Relaxed structures: P42/nmc ZrO2(101) on P21/m V2O5(001)

1 cell of ZrO2(101) on 1 of V2O5(001), with [010] along [010]; the film is strained by −1.2% and −1.3% in the plane and +2.3% along its normal. The learned potential PET-MAD placed the film on the substrate, for up to three pairs of terminations. DFT then relaxed up to 6 Å on each side of the interface, with the rest of the substrate held and the rest of the film rigid, and the same atoms of each slab alone.

The strained slab of P42/nmc ZrO2(101) alone (28 O and 14 Zr atoms), relaxed in r2SCAN+rVV10:
42
Lattice="3.549 0 0 0 6.2482 0 0 0 33.6" pbc="T T F"
O 2.644 5.605 6.928
O 0.874 2.186 7.114
Zr 2.651 1.238 7.781
Zr 0.881 4.431 7.855
O 2.65 3.552 8.463
O 0.868 0.063 8.699
O 2.643 1.443 9.878
O 0.875 4.199 10.128
Zr 0.875 0.202 10.762
Zr 2.65 3.321 10.769
O 2.648 5.594 11.382
O 0.87 2.079 11.661
O 2.647 3.51 12.862
O 0.872 6.189 13.181
Zr 0.873 2.212 13.735
Zr 2.645 5.36 13.815
O 2.647 1.391 14.38
O 0.872 4.064 14.69
O 2.647 5.53 15.887
O 0.872 1.961 16.206
Zr 2.645 1.133 16.84
Zr 0.873 4.232 16.76
O 2.647 3.411 17.405
O 0.872 6.084 17.715
O 2.647 1.303 18.912
O 0.872 3.982 19.231
Zr 0.873 0.005 19.785
Zr 2.645 3.153 19.865
O 2.647 5.432 20.43
O 0.872 1.857 20.74
O 2.646 3.29 21.933
O 0.872 6.015 22.223
Zr 0.874 2.041 22.831
Zr 2.646 5.157 22.832
O 2.65 1.175 23.47
O 0.868 3.911 23.726
O 2.641 5.305 24.89
O 0.878 1.794 25.139
Zr 2.663 0.918 25.747
Zr 0.87 4.117 25.822
O 2.649 3.179 26.487
O 0.855 6.001 26.683
